Relaxed structures: P3121 IrGe4(0001) on P63/mmc MoS2(0001)

1 cell of IrGe4(0001) on 4 of MoS2(0001), with [1-210] along [11-20]; the film is strained by +2.3% and +2.3% in the plane and −1.7% along its normal. The learned potential PET-MAD placed the film on the substrate, for up to three pairs of terminations. DFT then relaxed up to 6 Å on each side of the interface, with the rest of the substrate held and the rest of the film rigid, and the same atoms of each slab alone.

The interface (20 Ge, 5 Ir, 16 Mo and 32 S atoms), relaxed in r2SCAN+rVV10:
73
Lattice="6.3495 0 0 -3.1748 5.4989 0 0 0 50.4" pbc="T T F"
S 1.586 0.918 7.421
S 4.761 0.918 7.421
S -0.001 3.667 7.421
S 3.174 3.667 7.421
Mo -0.002 1.833 8.977
Mo 3.173 1.833 8.977
Mo -1.59 4.583 8.977
Mo 1.585 4.583 8.977
S 1.585 0.918 10.533
S 4.76 0.918 10.533
S -0.002 3.668 10.533
S 3.173 3.668 10.533
S 0 1.833 13.582
S 3.175 1.833 13.582
S -1.587 4.582 13.582
S 1.587 4.582 13.582
Mo 1.587 0.916 15.138
Mo 4.762 0.916 15.138
Mo 0 3.666 15.138
Mo 3.175 3.666 15.138
S 0 1.833 16.694
S 3.175 1.833 16.694
S -1.587 4.582 16.694
S 1.587 4.582 16.694
S 1.587 0.916 19.784
S 4.762 0.916 19.784
S 0 3.666 19.784
S 3.175 3.666 19.784
Mo 0 1.833 21.339
Mo 3.175 1.833 21.339
Mo -1.587 4.582 21.339
Mo 1.587 4.582 21.339
S 1.587 0.916 22.895
S 4.762 0.916 22.895
S 0 3.666 22.895
S 3.175 3.666 22.895
S 3.202 1.893 25.948
S -1.556 4.646 25.947
S 1.605 4.651 25.946
S 0.028 1.904 25.962
Mo 1.601 0.983 27.506
Mo 4.805 0.981 27.508
Mo 0.031 3.728 27.526
Mo 3.192 3.744 27.486
S 3.203 1.894 29.014
S -1.571 4.65 29.05
S 1.613 4.659 29.075
S 0.043 1.905 29.152
Ge 2.652 1.16 31.324
Ir 0.338 1.857 31.529
Ge -0.153 4.184 32.201
Ge -2.701 5.033 32.162
Ge 4.568 1.681 32.81
Ge 1.331 2.16 33.801
Ir 3.424 3.565 34.051
Ge 1.318 5.053 34.234
Ge -0.628 3.227 35.144
Ge 1.115 0.126 35.291
Ge 3.2 2.333 36.227
Ir 0.166 5.287 36.502
Ge 5.642 0.906 36.887
Ge -1.339 3.6 37.792
Ge 1.585 3.568 37.781
Ge 2.484 0.674 38.743
Ir 0.178 1.856 39.039
Ge 3.098 4.855 39.417
Ge 4.315 1.492 40.41
Ge -0.574 3.968 40.363
Ge 1.521 2.217 41.194
Ir 3.526 3.659 41.468
Ge 1.464 5.023 42.089
Ge 0.64 0.436 42.931
Ge -0.83 3.881 43.066

The strained slab of P3121 IrGe4(0001) alone (20 Ge and 5 Ir atoms), relaxed in r2SCAN+rVV10:
25
Lattice="6.3495 0 0 -3.1748 5.4989 0 0 0 25.6" pbc="T T F"
Ge 2.625 1.218 6.721
Ir 0.393 2 7.372
Ge -0.009 4.375 7.579
Ge -2.472 5.201 7.987
Ge 4.537 1.807 8.441
Ge 1.374 2.315 9.525
Ir 3.433 3.675 9.791
Ge 1.326 5.166 9.902
Ge -0.618 3.357 10.815
Ge 1.114 0.246 10.997
Ge 3.199 2.442 11.933
Ir 0.16 5.41 12.196
Ge 5.636 1.029 12.581
Ge -1.345 3.722 13.486
Ge 1.579 3.69 13.475
Ge 2.478 0.797 14.437
Ir 0.172 1.978 14.733
Ge 3.092 4.978 15.111
Ge 4.309 1.614 16.104
Ge -0.58 4.09 16.057
Ge 1.515 2.34 16.888
Ir 3.52 3.781 17.162
Ge 1.458 5.146 17.783
Ge 0.634 0.559 18.625
Ge -0.836 4.003 18.76

The interface (20 Ge, 5 Ir, 16 Mo and 32 S atoms), relaxed in r2SCAN+rVV10:
73
Lattice="6.3495 0 0 -3.1748 5.4989 0 0 0 50.4" pbc="T T F"
S 1.586 0.918 7.237
S 4.761 0.918 7.237
S -0.001 3.667 7.237
S 3.174 3.667 7.237
Mo -0.002 1.833 8.793
Mo 3.173 1.833 8.793
Mo -1.59 4.583 8.793
Mo 1.585 4.583 8.793
S 1.585 0.918 10.349
S 4.76 0.918 10.349
S -0.002 3.668 10.349
S 3.173 3.668 10.349
S 0 1.833 13.398
S 3.175 1.833 13.398
S -1.587 4.582 13.398
S 1.587 4.582 13.398
Mo 1.587 0.916 14.954
Mo 4.762 0.916 14.954
Mo 0 3.666 14.954
Mo 3.175 3.666 14.954
S 0 1.833 16.51
S 3.175 1.833 16.51
S -1.587 4.582 16.51
S 1.587 4.582 16.51
S 1.587 0.916 19.6
S 4.762 0.916 19.6
S 0 3.666 19.6
S 3.175 3.666 19.6
Mo 0 1.833 21.155
Mo 3.175 1.833 21.155
Mo -1.587 4.582 21.155
Mo 1.587 4.582 21.155
S 1.587 0.916 22.711
S 4.762 0.916 22.711
S 0 3.666 22.711
S 3.175 3.666 22.711
S 0.033 1.831 25.726
S 3.203 1.822 25.718
S -1.548 4.594 25.723
S 1.612 4.585 25.726
Mo 1.611 0.924 27.299
Mo 4.798 0.933 27.28
Mo 0.018 3.649 27.285
Mo 3.224 3.658 27.254
S 3.212 1.838 28.836
S 1.63 4.57 28.779
S 0.026 1.839 28.891
S -1.561 4.577 28.854
Ge 1.154 4.402 31.129
Ge 2.643 0.942 31.557
Ir 0.453 2.183 31.923
Ge 3.125 5.323 32.402
Ge 4.455 1.869 33.019
Ge -0.618 4.272 33.089
Ge 1.532 2.429 34.088
Ir 3.607 3.871 34.411
Ge 1.447 5.283 34.721
Ge 1.234 0.44 35.704
Ge -0.474 3.456 35.671
Ge 3.279 2.651 36.585
Ir 3.454 0.112 36.949
Ge -0.594 1.23 37.333
Ge -1.21 3.881 38.242
Ge 1.689 3.884 38.221
Ge 2.592 1.035 39.172
Ir 0.302 2.154 39.491
Ge 3.177 5.16 39.919
Ge -0.461 4.399 40.747
Ge 4.437 1.789 40.831
Ge 1.433 2.747 41.733
Ir 3.673 3.89 41.921
Ge 1.7 5.346 42.531
Ge -0.534 3.897 43.253

The strained slab of P3121 IrGe4(0001) alone (20 Ge and 5 Ir atoms), relaxed in r2SCAN+rVV10:
25
Lattice="6.3495 0 0 -3.1748 5.4989 0 0 0 25.6" pbc="T T F"
Ge 0.981 4.302 6.616
Ge 2.553 0.956 7.264
Ir 0.422 2.146 7.72
Ge 2.947 5.277 8.076
Ge 4.429 1.864 8.706
Ge -0.546 4.279 8.769
Ge 1.57 2.425 9.809
Ir 3.648 3.875 10.101
Ge 1.435 5.255 10.438
Ge 1.241 0.436 11.425
Ge -0.466 3.46 11.38
Ge 3.292 2.659 12.299
Ir 3.468 0.12 12.663
Ge -0.58 1.238 13.047
Ge 1.702 3.892 13.935
Ge -1.197 3.889 13.956
Ge 2.605 1.043 14.886
Ir 0.315 2.162 15.205
Ge 3.19 5.168 15.633
Ge 4.45 1.797 16.545
Ge -0.448 4.407 16.461
Ge 1.446 2.755 17.447
Ir 3.686 3.898 17.635
Ge 1.714 5.354 18.245
Ge -0.521 3.905 18.967

The interface (20 Ge, 5 Ir, 16 Mo and 32 S atoms), relaxed in r2SCAN+rVV10:
73
Lattice="6.3495 0 0 -3.1748 5.4989 0 0 0 50.4" pbc="T T F"
S 1.586 0.918 7.249
S 4.761 0.918 7.249
S -0.001 3.667 7.249
S 3.174 3.667 7.249
Mo -0.002 1.833 8.805
Mo 3.173 1.833 8.805
Mo -1.59 4.583 8.805
Mo 1.585 4.583 8.805
S 1.585 0.918 10.36
S 4.76 0.918 10.36
S -0.002 3.668 10.36
S 3.173 3.668 10.36
S 0 1.833 13.41
S 3.175 1.833 13.41
S -1.587 4.582 13.41
S 1.587 4.582 13.41
Mo 1.587 0.916 14.966
Mo 4.762 0.916 14.966
Mo 0 3.666 14.966
Mo 3.175 3.666 14.966
S 0 1.833 16.521
S 3.175 1.833 16.521
S -1.587 4.582 16.521
S 1.587 4.582 16.521
S 1.587 0.916 19.611
S 4.762 0.916 19.611
S 0 3.666 19.611
S 3.175 3.666 19.611
Mo 0 1.833 21.167
Mo 3.175 1.833 21.167
Mo -1.587 4.582 21.167
Mo 1.587 4.582 21.167
S 1.587 0.916 22.722
S 4.762 0.916 22.722
S 0 3.666 22.722
S 3.175 3.666 22.722
S 0.003 1.829 25.746
S 3.176 1.838 25.75
S -1.586 4.585 25.749
S 1.589 4.58 25.746
Mo 1.593 0.923 27.304
Mo 4.761 0.913 27.296
Mo 0.005 3.662 27.301
Mo 3.173 3.667 27.307
S -1.581 4.584 28.838
S -0.001 1.831 28.862
S 3.179 1.836 28.875
S 1.582 4.58 28.865
Ge -1.162 4.018 31.533
Ge 1.338 2.719 31.648
Ge 0.812 5.368 32.447
Ir 3.038 4.147 32.842
Ge 0.142 1.111 33.21
Ge 3.782 2.002 33.944
Ge -1.069 4.479 34.221
Ge 1.692 3.869 34.919
Ir -0.361 2.336 35.369
Ge 1.819 1.038 35.7
Ge 5.191 0.263 36.622
Ge 3.757 2.811 36.633
Ge -0.014 3.574 37.524
Ir 2.991 0.617 37.894
Ge -2.487 5.003 38.28
Ge 1.571 2.35 39.131
Ge 4.388 2.302 39.297
Ge 0.616 5.247 40.215
Ir 2.932 4.109 40.353
Ge -0.07 1.085 40.651
Ge -1.234 4.153 41.675
Ge 1.872 3.082 42.267
Ge 3.802 1.331 42.558
Ir -0.284 2.155 42.76
Ge 1.478 0.561 43.304

The strained slab of P3121 IrGe4(0001) alone (20 Ge and 5 Ir atoms), relaxed in r2SCAN+rVV10:
25
Lattice="6.3495 0 0 -3.1748 5.4989 0 0 0 25.6" pbc="T T F"
Ge -1.134 4.167 6.857
Ge 1.348 2.779 6.968
Ge 0.853 5.406 7.859
Ir 3.052 4.216 8.217
Ge 0.185 1.21 8.578
Ge 3.803 2.061 9.297
Ge -1.071 4.521 9.564
Ge 1.711 3.932 10.298
Ir -0.353 2.4 10.744
Ge 1.832 1.101 11.055
Ge 5.201 0.335 11.988
Ge 3.767 2.882 11.998
Ge -0.005 3.646 12.889
Ir 3 0.688 13.259
Ge -2.478 5.075 13.645
Ge 1.58 2.421 14.496
Ge 4.397 2.373 14.662
Ge 0.626 5.318 15.58
Ir 2.942 4.18 15.719
Ge -0.061 1.156 16.016
Ge -1.224 4.224 17.04
Ge 1.881 3.153 17.632
Ge 3.812 1.402 17.923
Ir -0.275 2.227 18.126
Ge 1.487 0.632 18.669
